Relaxed structures from a DFT study of Se on Zr's site in free-standing monolayer 1T-ZrSe2

They can include metastable forms and reference structures, such as a clean host or a free molecule. Learned potentials proposed many of the starting structures, and made any amorphous part.

A slab (Se73Zr35, charge +2), relaxed in r2SCAN+rVV10:
108
Lattice="22.7573 0 0 -11.3786 19.7084 0 0 0 19" pbc="T T F"
Se 9.475 14.157 7.721
Se 7.554 17.568 7.74
Se 17.059 1.144 7.848
Se 7.573 10.772 7.832
Se 13.328 14.24 7.826
Se 3.726 17.559 7.791
Se 13.189 1.152 7.859
Se 15.182 4.37 7.935
Se 13.267 7.611 7.926
Se 17.097 7.628 7.941
Se -3.757 10.921 7.922
Se 0.025 10.919 7.943
Se 11.376 10.862 7.866
Se 15.203 10.917 7.877
Se -5.653 14.239 7.897
Se -1.876 14.228 7.907
Se 1.912 14.226 7.88
Se 5.742 14.26 7.873
Se -3.791 17.541 7.945
Se -0.015 17.524 7.89
Se 11.493 17.667 7.877
Se 9.426 1.119 7.965
Se 20.949 1.074 8.045
Se 19.007 4.349 7.995
Se 11.322 4.388 7.963
Se -1.863 7.627 7.995
Se 1.914 7.619 8.048
Se 9.443 7.617 7.992
Se 3.816 10.896 7.96
Se -7.535 17.583 7.992
Se 1.918 1.132 8.093
Se 5.616 1.107 8.092
Se 0.05 4.344 8.127
Se 3.748 4.329 8.148
Se 7.525 4.364 8.075
Se 5.68 7.621 8.05
Zr 9.545 16.374 9.075
Zr 7.609 12.882 9.187
Se 0.171 0.107 9.35
Zr 11.432 13.107 9.347
Zr 5.609 16.51 9.286
Zr 15.101 0.033 9.354
Zr 18.832 0.015 9.391
Zr 13.301 9.84 9.429
Zr -7.552 13.107 9.419
Zr 3.803 13.149 9.427
Zr 1.855 16.429 9.444
Zr 11.352 0.007 9.473
Zr 13.257 3.284 9.487
Zr 17.037 3.319 9.535
Zr 11.391 6.528 9.539
Zr -3.792 6.567 9.54
Zr 15.165 6.576 9.497
Zr -5.668 9.838 9.477
Zr 9.548 9.77 9.529
Zr -1.888 9.855 9.524
Zr 1.894 9.864 9.537
Zr -3.766 13.12 9.468
Zr 0.015 13.133 9.465
Zr -9.41 16.368 9.477
Zr -5.657 16.385 9.492
Zr -1.898 16.416 9.479
Zr -3.782 19.702 9.549
Zr -1.915 3.322 9.64
Zr 9.462 3.281 9.582
Zr 3.796 6.546 9.639
Zr 7.588 6.543 9.641
Zr -0.011 6.593 9.606
Zr 5.648 9.79 9.598
Zr 5.684 3.261 9.711
Zr 1.877 3.35 9.839
Zr -7.519 19.63 9.762
Se 11.316 15.3 10.846
Se 9.446 12.122 10.91
Se 5.559 18.649 10.926
Se 15.142 2.16 11.021
Se 15.174 8.764 11.038
Se -5.688 12.04 11.021
Se 1.943 12.094 11.045
Se 5.805 12.14 10.967
Se 13.265 12.051 10.967
Se -7.575 15.278 11.043
Se 0.036 15.331 11.032
Se 3.873 15.369 10.952
Se 1.907 18.616 10.987
Se 18.922 2.077 11.072
Se 11.401 2.163 11.076
Se 13.288 5.467 11.08
Se 17.058 5.459 11.093
Se -3.795 8.765 11.081
Se 0.003 8.799 11.129
Se 7.617 8.79 11.126
Se 11.419 8.782 11.074
Se -1.87 12.06 11.054
Se -3.76 15.299 11.052
Se 7.741 15.957 11.099
Se -9.536 18.535 11.073
Se -1.869 18.587 11.069
Se -0.049 2.078 11.162
Se 7.621 2.144 11.179
Se -1.922 5.484 11.177
Se 5.692 5.487 11.226
Se 9.517 5.463 11.154
Se 3.791 8.802 11.165
Se 8.958 18.032 11.155
Se -5.617 18.522 11.174
Se 3.797 2.147 11.279
Se 1.884 5.545 11.27

A slab (Se73Zr35, charge +2), relaxed in r2SCAN+rVV10:
108
Lattice="22.7573 0 0 -11.3786 19.7084 0 0 0 19" pbc="T T F"
Se 18.927 4.373 7.733
Se 20.885 0.911 7.824
Se 16.985 1.083 7.833
Se 0.147 4.474 7.794
Se -1.914 7.7 7.813
Se 15.16 4.362 7.924
Se 3.969 4.459 7.92
Se 17.054 7.648 7.891
Se 1.978 7.714 7.867
Se 5.771 7.678 7.945
Se 7.616 10.901 7.946
Se -3.832 10.978 7.891
Se -0.013 10.983 7.853
Se 3.824 10.955 7.892
Se 9.481 14.109 7.941
Se 1.867 14.249 7.882
Se 5.687 14.186 7.894
Se -1.944 14.273 7.916
Se 7.587 17.404 7.873
Se -0.054 17.543 7.947
Se 3.748 17.516 7.889
Se 9.417 1.105 8.029
Se 13.23 1.091 7.958
Se 7.613 4.377 8.046
Se 11.374 4.367 8.004
Se 9.51 7.644 8.007
Se 13.27 7.642 7.973
Se 11.386 10.916 7.999
Se 15.149 10.935 7.953
Se 13.246 14.227 8.023
Se -5.747 14.282 7.975
Se 11.35 17.326 7.97
Se -3.866 17.567 8.014
Se 5.558 1.092 8.136
Se -7.682 17.635 8.147
Se 1.601 1.236 8.527
Zr -1.907 3.311 9.12
Zr -0.01 6.646 9.33
Zr 7.493 19.698 9.277
Zr 17.069 3.273 9.441
Zr -3.778 6.575 9.4
Zr -1.902 9.881 9.409
Zr 1.876 9.902 9.413
Zr 3.754 13.14 9.441
Zr -0.026 13.159 9.444
Zr 5.618 16.393 9.412
Zr 13.278 3.273 9.538
Zr 2.125 3.682 9.493
Zr 15.191 6.547 9.501
Zr 3.889 6.741 9.501
Zr 17.071 9.84 9.477
Zr 5.709 9.892 9.506
Zr -3.802 13.137 9.484
Zr 7.543 13.069 9.504
Zr 15.174 13.094 9.532
Zr 9.356 16.203 9.5
Zr -1.926 16.429 9.52
Zr 1.855 16.416 9.468
Se 11.07 19.133 9.544
Zr -0.009 19.705 9.545
Zr 3.765 19.686 9.49
Zr 7.588 0.017 9.614
Zr 9.507 3.295 9.609
Zr 7.635 6.578 9.599
Zr 11.409 6.555 9.578
Zr 9.5 9.819 9.575
Zr 13.288 9.812 9.554
Zr 11.382 13.053 9.604
Zr -5.702 16.421 9.563
Zr 5.759 3.32 9.672
Zr 13.312 16.306 9.704
Zr 3.823 0.017 9.851
Se 0.261 2.023 10.474
Se 19.118 2.17 10.85
Se -1.835 5.354 10.859
Se 15.247 2.169 11.042
Se 17.148 5.433 10.999
Se -3.752 8.708 10.989
Se -0.015 8.777 10.964
Se -1.906 12.035 11.017
Se 1.866 12.058 11.01
Se -0.018 15.317 11.048
Se 3.766 15.322 11.017
Se 5.714 18.594 10.982
Se 11.419 2.172 11.131
Se 13.33 5.452 11.105
Se 5.684 5.568 11.139
Se 1.875 5.661 11.075
Se 11.402 8.741 11.138
Se 15.219 8.724 11.075
Se 3.761 8.834 11.065
Se 7.571 8.789 11.122
Se -5.671 12.005 11.065
Se 5.634 12.048 11.067
Se 9.437 12.02 11.119
Se 13.291 12.003 11.129
Se -3.81 15.316 11.091
Se 7.483 15.266 11.067
Se 11.283 15.272 11.131
Se 9.314 18.48 11.055
Se -1.913 18.597 11.128
Se 1.896 18.59 11.068
Se 7.615 2.194 11.197
Se 3.794 2.361 11.197
Se 9.511 5.48 11.165
Se -7.561 15.256 11.176
Se -9.671 18.534 11.176
Se -5.701 18.585 11.267

A slab (Se73Zr35), relaxed in r2SCAN+rVV10:
108
Lattice="22.7573 0 0 -11.3786 19.7084 0 0 0 19" pbc="T T F"
Se 5.676 1.093 7.931
Se 9.478 1.09 7.923
Se 13.28 1.09 7.924
Se 17.081 1.092 7.934
Se 3.781 4.366 7.933
Se 7.583 4.377 7.922
Se 11.379 4.377 7.915
Se 15.176 4.377 7.925
Se 18.975 4.368 7.935
Se -1.894 7.662 7.935
Se 1.893 7.662 7.934
Se 5.683 7.662 7.919
Se 9.481 7.665 7.913
Se 13.278 7.665 7.915
Se 17.074 7.663 7.923
Se -3.79 10.95 7.927
Se -0.001 10.949 7.927
Se 3.79 10.951 7.925
Se 7.585 10.956 7.92
Se 11.38 10.953 7.923
Se 15.173 10.955 7.922
Se -5.69 14.235 7.934
Se -1.896 14.234 7.928
Se 1.896 14.234 7.928
Se 5.689 14.237 7.934
Se 13.269 14.249 7.933
Se 9.489 14.25 7.934
Se -3.794 17.518 7.934
Se 0.001 17.516 7.928
Se 3.795 17.519 7.936
Se 1.861 1.075 8.003
Se 20.893 1.076 8.001
Se 0.001 4.388 7.959
Se -7.578 17.512 7.956
Se 7.579 17.512 7.958
Se 11.379 17.56 8.004
Zr 7.589 0.002 9.494
Zr 11.38 0 9.488
Zr 15.172 0.002 9.497
Zr -1.898 3.302 9.54
Zr 1.895 3.307 9.544
Zr 5.683 3.284 9.5
Zr 9.48 3.287 9.481
Zr 13.275 3.286 9.483
Zr 17.07 3.285 9.501
Zr -3.793 6.567 9.493
Zr -0.001 6.573 9.505
Zr 3.795 6.569 9.489
Zr 7.587 6.567 9.479
Zr 11.379 6.569 9.474
Zr 15.17 6.569 9.482
Zr -5.688 9.851 9.487
Zr -1.896 9.856 9.495
Zr 1.895 9.855 9.493
Zr 5.689 9.854 9.484
Zr 9.484 9.853 9.48
Zr 13.272 9.855 9.482
Zr -7.584 13.134 9.492
Zr -3.79 13.139 9.494
Zr 0.001 13.138 9.493
Zr 3.791 13.138 9.493
Zr 7.586 13.136 9.489
Zr 11.377 13.143 9.502
Zr -9.463 16.403 9.54
Zr -5.686 16.423 9.5
Zr -1.897 16.422 9.495
Zr 1.894 16.422 9.496
Zr 5.682 16.422 9.504
Zr 9.458 16.411 9.543
Se -11.373 19.698 9.467
Zr -7.563 19.701 9.532
Zr 7.566 19.703 9.534
Se 0.001 2.157 11.039
Se 11.378 2.193 11.047
Se 9.484 5.476 11.044
Se 13.272 5.477 11.046
Se 7.588 8.758 11.044
Se 11.378 8.756 11.044
Se 15.17 8.758 11.047
Se -9.514 18.632 11.033
Se 9.512 18.63 11.036
Se 3.817 2.2 11.083
Se 7.593 2.191 11.054
Se 15.164 2.191 11.056
Se 18.943 2.201 11.084
Se -1.898 5.494 11.087
Se 1.899 5.496 11.087
Se 5.693 5.482 11.052
Se 17.064 5.48 11.055
Se -3.797 8.761 11.056
Se 0.001 8.772 11.063
Se 3.797 8.76 11.053
Se -5.69 12.041 11.055
Se -1.895 12.044 11.059
Se 1.896 12.044 11.058
Se 5.691 12.04 11.053
Se 9.477 12.037 11.053
Se 13.279 12.036 11.054
Se -7.568 15.318 11.086
Se -3.782 15.322 11.062
Se 0 15.327 11.059
Se 3.782 15.321 11.063
Se 7.568 15.316 11.087
Se 11.38 15.303 11.084
Se -5.674 18.604 11.085
Se -1.894 18.616 11.056
Se 1.893 18.615 11.057
Se 5.673 18.605 11.086

A slab (Se73Zr35), relaxed in r2SCAN+rVV10:
108
Lattice="22.7573 0 0 -11.3786 19.7084 0 0 0 19" pbc="T T F"
Se 11.416 17.445 7.563
Se 2.072 1.229 7.674
Se 15.187 10.917 7.735
Se -5.649 14.241 7.723
Se 13.273 14.255 7.713
Se -7.553 17.5 7.713
Se 20.707 1.039 7.823
Se 9.475 1.134 7.819
Se 13.223 1.147 7.808
Se 5.761 1.15 7.769
Se 11.374 4.41 7.844
Se 3.838 4.457 7.83
Se -1.865 7.634 7.827
Se 13.281 7.638 7.819
Se 17.086 7.622 7.798
Se -3.759 10.922 7.767
Se 0.032 10.932 7.823
Se 7.594 10.899 7.817
Se 11.363 10.936 7.803
Se -1.869 14.24 7.779
Se 1.913 14.239 7.823
Se 9.451 14.32 7.821
Se -3.768 17.549 7.767
Se -0.01 17.536 7.796
Se 7.55 17.537 7.85
Se 3.724 17.557 7.787
Se 17.085 1.069 7.892
Se 15.21 4.338 7.865
Se 18.983 4.285 7.885
Se -0.046 4.372 7.856
Se 7.602 4.437 7.857
Se 1.918 7.661 7.881
Se 5.708 7.713 7.917
Se 9.476 7.689 7.879
Se 3.826 10.942 7.888
Se 5.717 14.282 7.863
Se 10.897 19.282 9.059
Zr 3.728 0.037 9.232
Zr 7.632 12.99 9.234
Zr -7.566 13.147 9.232
Zr 1.882 3.184 9.325
Zr -5.66 9.84 9.325
Zr 13.302 9.881 9.326
Zr -3.791 13.131 9.308
Zr 11.41 13.196 9.3
Zr -5.665 16.459 9.31
Zr 5.551 16.482 9.329
Zr 9.589 16.59 9.296
Zr 7.538 0.018 9.382
Zr 11.329 0.024 9.382
Zr 15.105 0.04 9.362
Zr 5.675 3.282 9.378
Zr 9.459 3.291 9.406
Zr 13.265 3.292 9.412
Zr -3.758 6.522 9.352
Zr 0.032 6.536 9.435
Zr 11.391 6.553 9.417
Zr 15.181 6.579 9.377
Zr -1.891 9.829 9.375
Zr 1.891 9.853 9.426
Zr -0.01 13.131 9.36
Zr 3.783 13.15 9.404
Zr -1.922 16.436 9.354
Zr 1.818 16.443 9.393
Zr -9.375 16.468 9.376
Zr -1.809 3.236 9.538
Zr 17.078 3.295 9.48
Zr 3.775 6.516 9.47
Zr 7.583 6.575 9.472
Zr 5.655 9.817 9.52
Zr 9.551 9.826 9.458
Zr 7.499 19.65 9.502
Se -9.498 18.6 10.774
Se 0.021 2.093 10.878
Se 3.801 2.155 10.913
Se -3.798 8.749 10.914
Se 15.192 8.778 10.909
Se -5.697 12.05 10.853
Se -1.909 12.047 10.909
Se 9.487 12.128 10.906
Se 13.305 12.084 10.857
Se -7.538 15.292 10.865
Se -3.802 15.314 10.889
Se -0.026 15.324 10.938
Se 11.407 15.369 10.858
Se -5.712 18.607 10.882
Se -1.914 18.606 10.931
Se 1.838 18.62 10.938
Se 7.58 2.194 10.962
Se 11.368 2.195 10.967
Se 15.135 2.192 10.986
Se 1.901 5.442 10.988
Se -1.902 5.486 10.994
Se 5.7 5.458 11.009
Se 9.51 5.481 10.998
Se 13.293 5.499 10.971
Se 17.089 5.481 10.976
Se -0.01 8.767 10.973
Se 3.784 8.79 11.039
Se 7.622 8.788 11.025
Se 11.438 8.8 10.972
Se 1.893 12.074 10.964
Se 5.778 12.157 10.953
Se 3.772 15.354 10.95
Se 5.479 18.621 10.965
Se 18.984 2.083 11.051
Se 7.556 15.708 11.161
Se 8.693 17.797 11.437

A slab (Se73Zr35, charge +1, net moment 1 μB), relaxed in r2SCAN+rVV10:
108
Lattice="22.7573 0 0 -11.3786 19.7084 0 0 0 19" pbc="T T F"
Se 1.874 1.082 7.888
Se 5.745 1.116 7.894
Se 16.994 1.112 7.896
Se 20.861 1.08 7.891
Se -0.008 4.423 7.861
Se 3.839 4.422 7.896
Se 18.901 4.42 7.891
Se 9.46 14.16 7.908
Se 13.275 14.16 7.903
Se -7.558 17.491 7.866
Se 7.537 17.488 7.874
Se 11.366 17.52 7.896
Se 9.488 1.095 7.985
Se 13.252 1.093 7.986
Se 7.608 4.396 7.97
Se 11.368 4.384 7.994
Se 15.129 4.394 7.964
Se -1.914 7.681 7.966
Se 1.9 7.681 7.972
Se 5.69 7.673 7.993
Se 9.478 7.657 7.999
Se 13.257 7.657 7.994
Se 17.049 7.672 7.983
Se -3.8 10.945 7.999
Se 3.784 10.945 8.008
Se 7.571 10.931 7.997
Se 11.367 10.908 7.975
Se 15.166 10.931 7.988
Se -0.007 10.95 8.005
Se -5.688 14.209 7.968
Se -1.899 14.225 8.001
Se 1.885 14.224 8.006
Se 5.669 14.21 7.98
Se -3.78 17.514 7.967
Se -0.008 17.513 7.999
Se 3.763 17.511 7.973
Zr 3.801 0.028 9.355
Zr 18.936 0.026 9.36
Zr 1.923 3.278 9.351
Zr 20.815 3.278 9.35
Zr 9.492 16.388 9.37
Zr 13.245 16.389 9.361
Zr 5.692 3.287 9.5
Zr 17.046 3.287 9.494
Zr -0.01 6.549 9.501
Zr 3.777 6.567 9.54
Zr 18.961 6.567 9.531
Zr 7.571 13.137 9.548
Zr 11.369 13.12 9.508
Zr 15.167 13.138 9.539
Zr -5.712 16.426 9.5
Zr 5.693 16.426 9.512
Zr -3.803 19.698 9.533
Zr 3.782 19.698 9.537
Zr 9.476 3.279 9.556
Zr 13.263 3.28 9.554
Zr 7.577 6.568 9.562
Zr 11.369 6.565 9.575
Zr 15.162 6.568 9.551
Zr -1.902 9.847 9.563
Zr 1.883 9.847 9.569
Zr 5.678 9.85 9.571
Zr 9.471 9.847 9.564
Zr 13.269 9.847 9.557
Zr 17.06 9.85 9.559
Zr -3.802 13.138 9.562
Zr -0.009 13.135 9.581
Zr 3.784 13.138 9.573
Zr -1.909 16.417 9.561
Zr 1.891 16.417 9.565
Zr -0.01 19.702 9.56
Se 11.369 19.704 9.622
Se -0.011 2.145 10.953
Se 3.763 2.175 10.987
Se 18.974 2.179 10.987
Se -1.894 5.405 11.04
Se 1.872 5.402 11.042
Se 11.372 15.345 10.999
Se -7.641 15.368 11.046
Se -9.526 18.632 10.96
Se -5.761 18.63 11.041
Se 5.741 18.634 11.05
Se 9.511 18.635 10.964
Se 7.556 2.184 11.093
Se 11.371 2.187 11.126
Se 15.184 2.188 11.092
Se 5.669 5.449 11.097
Se 9.469 5.465 11.131
Se 13.274 5.466 11.127
Se 17.07 5.452 11.089
Se -3.801 8.735 11.118
Se -0.012 8.722 11.108
Se 3.78 8.735 11.126
Se 7.579 8.751 11.134
Se 11.373 8.759 11.132
Se 15.163 8.751 11.125
Se -5.711 12.048 11.119
Se -1.913 12.036 11.133
Se 1.89 12.036 11.139
Se 5.693 12.049 11.131
Se 9.485 12.055 11.104
Se 13.259 12.055 11.099
Se -3.828 15.34 11.104
Se -0.011 15.332 11.134
Se 3.807 15.341 11.113
Se 7.625 15.368 11.055
Se -1.922 18.617 11.118
Se 1.902 18.618 11.121

A slab (Se73Zr35, charge +1, net moment 1 μB), relaxed in r2SCAN+rVV10:
108
Lattice="22.7573 0 0 -11.3786 19.7084 0 0 0 19" pbc="T T F"
Se 2.109 1.333 7.509
Se 5.802 1.141 7.715
Se 3.823 4.443 7.789
Se -7.667 17.436 7.762
Se -3.764 17.522 7.789
Se 9.545 1.117 7.859
Se -0.158 4.393 7.9
Se 7.647 4.408 7.873
Se 1.878 7.689 7.895
Se 5.723 7.699 7.927
Se -3.805 10.919 7.932
Se 0.012 10.948 7.931
Se 13.215 14.113 7.943
Se -5.712 14.165 7.852
Se -1.873 14.206 7.871
Se 0.069 17.505 7.918
Se 20.041 1.194 8.029
Se 11.459 4.371 7.986
Se 13.294 7.649 8.014
Se -1.937 7.684 7.963
Se 9.525 7.674 7.989
Se 17.062 7.666 8.018
Se 15.148 10.911 7.974
Se 3.815 10.973 7.997
Se 1.961 14.225 7.984
Se 11.211 17.249 7.975
Se 13.447 1.037 8.084
Se 17.639 1.199 8.054
Se 15.252 4.329 8.09
Se 18.916 4.48 8.091
Se 11.37 10.943 8.05
Se 7.605 10.971 8.054
Se 5.707 14.283 8.153
Se 9.453 14.287 8.189
Se 3.884 17.579 8.19
Se 7.589 17.537 8.406
Zr 3.791 0.078 9.08
Se -11.066 19.29 9.112
Zr 1.833 3.276 9.324
Zr -5.674 16.427 9.288
Zr 7.548 0.003 9.391
Zr 11.313 0.014 9.443
Zr 5.678 3.315 9.352
Zr 3.775 6.536 9.421
Zr -3.792 13.147 9.431
Zr 13.336 16.254 9.426
Zr -1.898 16.417 9.389
Zr 9.487 3.289 9.477
Zr 0.012 6.599 9.459
Zr 7.583 6.56 9.484
Zr -5.674 9.849 9.548
Zr 1.91 9.849 9.515
Zr -1.898 9.859 9.509
Zr -0.016 13.102 9.484
Zr 15.194 13.077 9.503
Zr 1.865 16.331 9.541
Zr 13.305 3.278 9.607
Zr 11.385 6.544 9.572
Zr -3.777 6.606 9.627
Zr 15.167 6.599 9.581
Zr 5.681 9.814 9.561
Zr 9.481 9.815 9.603
Zr 13.266 9.845 9.593
Zr 3.805 13.099 9.64
Zr -1.897 3.353 9.67
Zr 7.579 13.09 9.672
Zr 11.346 13.098 9.663
Zr 17.127 3.385 9.764
Zr 5.663 16.377 9.829
Zr 3.613 19.575 9.897
Zr 9.405 16.385 9.982
Zr 7.621 19.606 10.19
Se 0.035 2.096 10.812
Se 3.772 2.116 10.824
Se -5.769 18.641 10.825
Se -9.518 18.678 10.798
Se -3.83 15.374 10.941
Se 7.543 2.169 10.954
Se 1.91 5.433 10.964
Se 5.665 5.418 10.993
Se -1.912 12.088 11.048
Se -0.069 15.331 11.049
Se -7.525 15.363 10.986
Se -1.929 18.604 10.971
Se 11.343 2.152 11.07
Se 9.464 5.436 11.076
Se -0.002 8.745 11.063
Se 3.774 8.705 11.062
Se 7.572 8.695 11.12
Se 15.194 8.765 11.147
Se -3.772 8.856 11.139
Se 1.836 12.009 11.107
Se 13.34 12.026 11.145
Se -5.661 12.09 11.066
Se 15.211 2.186 11.195
Se -1.851 5.546 11.153
Se 13.284 5.462 11.154
Se 17.09 5.573 11.228
Se 11.39 8.725 11.153
Se 5.659 11.97 11.191
Se 9.496 11.986 11.219
Se 3.675 15.263 11.239
Se 11.543 15.298 11.202
Se 1.738 18.546 11.221
Se 18.993 2.31 11.371
Se 7.521 15.194 11.388
Se 5.557 18.572 11.442
Se 9.491 18.504 11.491

A slab (Se73Zr35, charge +1, net moment 1 μB), relaxed in r2SCAN+rVV10:
108
Lattice="22.7573 0 0 -11.3786 19.7084 0 0 0 19" pbc="T T F"
Se 5.571 1.118 7.734
Se 1.757 1.329 7.682
Se 20.495 1.335 7.66
Se 9.427 1.123 7.798
Se 13.265 1.131 7.83
Se 1.891 7.717 7.829
Se -0.004 10.976 7.816
Se 3.825 10.988 7.837
Se -1.908 14.236 7.792
Se 1.931 14.259 7.803
Se -7.612 17.366 7.837
Se -3.81 17.518 7.774
Se 0.012 17.546 7.779
Se 3.868 17.538 7.847
Se 17.13 1.116 7.928
Se 3.746 4.432 7.868
Se 7.519 4.376 7.865
Se 11.352 4.396 7.88
Se 15.176 4.392 7.911
Se -0.047 4.473 7.866
Se 18.925 4.458 7.92
Se -1.937 7.703 7.86
Se 5.699 7.703 7.865
Se 9.469 7.673 7.911
Se 13.256 7.664 7.937
Se 17.032 7.682 7.91
Se -3.82 10.937 7.864
Se 15.141 10.912 7.934
Se 7.627 10.998 7.926
Se -5.719 14.156 7.868
Se 5.761 14.279 7.897
Se 11.378 10.952 7.989
Se 13.254 14.107 7.955
Se 9.555 14.368 8.101
Se 7.763 17.529 8.076
Se 11.617 17.669 8.479
Se -0.319 0.935 8.928
Zr -7.589 19.653 9.234
Zr 7.575 -0.001 9.323
Zr 0.025 13.17 9.348
Zr -5.656 16.388 9.341
Zr -1.888 16.431 9.331
Zr 11.381 0.018 9.361
Zr 15.187 0.035 9.382
Zr 5.62 3.299 9.429
Zr 9.435 3.288 9.412
Zr 13.257 3.296 9.44
Zr 3.776 6.609 9.402
Zr 7.563 6.578 9.441
Zr -0.024 6.704 9.402
Zr -1.904 9.909 9.411
Zr 1.911 9.915 9.384
Zr 5.685 9.879 9.438
Zr -3.761 13.146 9.4
Zr 3.814 13.174 9.404
Zr 1.894 16.456 9.352
Zr 17.065 3.308 9.502
Zr -1.849 3.361 9.499
Zr 1.811 3.417 9.47
Zr 11.36 6.55 9.482
Zr 15.157 6.568 9.49
Zr 18.966 6.563 9.483
Zr 9.471 9.836 9.509
Zr 13.257 9.817 9.546
Zr 17.097 9.796 9.489
Zr 15.248 12.982 9.525
Zr 7.609 13.156 9.502
Zr 5.693 16.438 9.469
Zr 11.353 13.085 9.63
Zr 13.446 16.074 9.581
Zr 7.584 19.67 9.686
Zr 9.464 16.458 9.886
Se -9.931 18.576 10.385
Se 3.672 2.061 10.891
Se 7.512 2.151 10.935
Se 1.893 12.098 10.95
Se -3.748 15.354 10.935
Se 0.004 15.368 10.912
Se -5.803 18.633 10.871
Se -1.962 18.629 10.895
Se 1.856 18.633 10.928
Se 11.332 2.171 10.961
Se 15.146 2.186 11.006
Se 9.43 5.443 11.009
Se 5.632 5.456 10.986
Se 13.247 5.452 11.038
Se -1.883 5.611 11.033
Se 1.887 5.61 10.999
Se 7.54 8.739 11.029
Se -3.763 8.819 11.034
Se 0.015 8.842 10.979
Se 3.777 8.812 10.976
Se -1.856 12.092 10.961
Se 5.662 12.069 11.01
Se 3.766 15.361 10.973
Se 19.009 2.267 11.061
Se 17.065 5.494 11.06
Se 11.349 8.723 11.079
Se 15.191 8.735 11.072
Se -5.61 12.042 11.053
Se 9.437 12.006 11.119
Se 13.328 11.985 11.12
Se -7.409 15.274 11.108
Se 5.589 18.626 11.057
Se 11.487 15.23 11.229
Se 7.493 15.303 11.18
Se 9.4 18.706 11.205
Se 0.009 2.756 11.34

A slab (Se73Zr35, charge +1, net moment 1 μB), relaxed in r2SCAN+rVV10:
108
Lattice="22.7573 0 0 -11.3786 19.7084 0 0 0 19" pbc="T T F"
Se 1.881 1.085 7.918
Se 5.744 1.112 7.909
Se 17.013 1.116 7.898
Se 20.878 1.087 7.909
Se 0.001 4.421 7.886
Se 3.836 4.414 7.905
Se 18.921 4.418 7.905
Se 11.382 10.917 7.942
Se 5.675 14.218 7.949
Se 9.474 14.178 7.884
Se 13.291 14.177 7.894
Se -7.546 17.499 7.884
Se 7.55 17.5 7.868
Se 11.382 17.539 7.904
Se 9.492 1.091 7.979
Se 13.261 1.093 7.974
Se 7.61 4.389 7.956
Se 11.378 4.38 7.973
Se 15.147 4.393 7.956
Se -1.904 7.682 7.973
Se 1.901 7.679 7.967
Se 5.692 7.669 7.967
Se 9.487 7.656 7.964
Se 13.274 7.659 7.97
Se 17.066 7.674 7.979
Se 3.785 10.948 7.98
Se 7.578 10.936 7.956
Se 15.183 10.939 7.973
Se -3.789 10.951 7.997
Se -0.004 10.954 7.997
Se -5.675 14.22 7.971
Se -1.894 14.231 8
Se 1.886 14.231 7.989
Se -3.774 17.516 7.974
Se -0.004 17.515 7.993
Se 3.77 17.517 7.958
Zr 3.81 0.026 9.392
Zr 18.946 0.025 9.379
Zr 1.93 3.286 9.39
Zr 20.83 3.286 9.386
Zr 9.498 16.395 9.37
Zr 13.26 16.396 9.379
Zr 5.701 3.29 9.503
Zr 9.486 3.283 9.54
Zr 13.273 3.283 9.538
Zr 17.058 3.29 9.499
Zr -3.788 6.571 9.538
Zr 0 6.555 9.512
Zr 3.789 6.572 9.53
Zr 7.587 6.572 9.531
Zr 11.379 6.569 9.543
Zr 15.171 6.571 9.538
Zr 5.688 9.854 9.534
Zr 9.48 9.851 9.521
Zr 13.277 9.851 9.53
Zr -7.582 13.142 9.53
Zr 3.792 13.141 9.544
Zr 7.581 13.141 9.509
Zr 11.379 13.126 9.482
Zr -5.701 16.429 9.514
Zr 5.701 16.428 9.491
Zr -3.794 19.702 9.539
Zr 3.793 19.702 9.526
Se 0.001 0.003 9.605
Zr -5.688 9.855 9.553
Zr -1.893 9.851 9.564
Zr 1.893 9.852 9.554
Zr -3.793 13.142 9.564
Zr 0 13.138 9.572
Zr -1.9 16.421 9.564
Zr 1.9 16.421 9.552
Zr 0 19.706 9.552
Se -0.001 2.145 10.975
Se 3.782 2.184 11.011
Se 18.975 2.179 11.004
Se 11.374 15.338 10.993
Se 7.625 15.359 11.036
Se -9.521 18.631 10.972
Se 5.74 18.625 11.044
Se 9.514 18.627 10.964
Se 7.573 2.194 11.091
Se 11.38 2.195 11.112
Se 15.186 2.189 11.085
Se -1.887 5.42 11.058
Se 1.89 5.424 11.057
Se 5.687 5.464 11.085
Se 9.479 5.476 11.105
Se 13.276 5.473 11.107
Se 17.071 5.458 11.089
Se -3.795 8.744 11.118
Se 0.004 8.737 11.107
Se 3.799 8.748 11.106
Se 7.591 8.76 11.097
Se 11.375 8.764 11.098
Se 15.163 8.757 11.109
Se -1.899 12.042 11.132
Se 1.907 12.042 11.121
Se -5.706 12.05 11.116
Se 5.706 12.051 11.095
Se 9.489 12.055 11.067
Se 13.26 12.055 11.078
Se -3.814 15.34 11.111
Se 0.004 15.334 11.128
Se 3.818 15.338 11.093
Se -7.632 15.361 11.053
Se -5.74 18.63 11.061
Se -1.906 18.622 11.119
Se 1.912 18.619 11.11
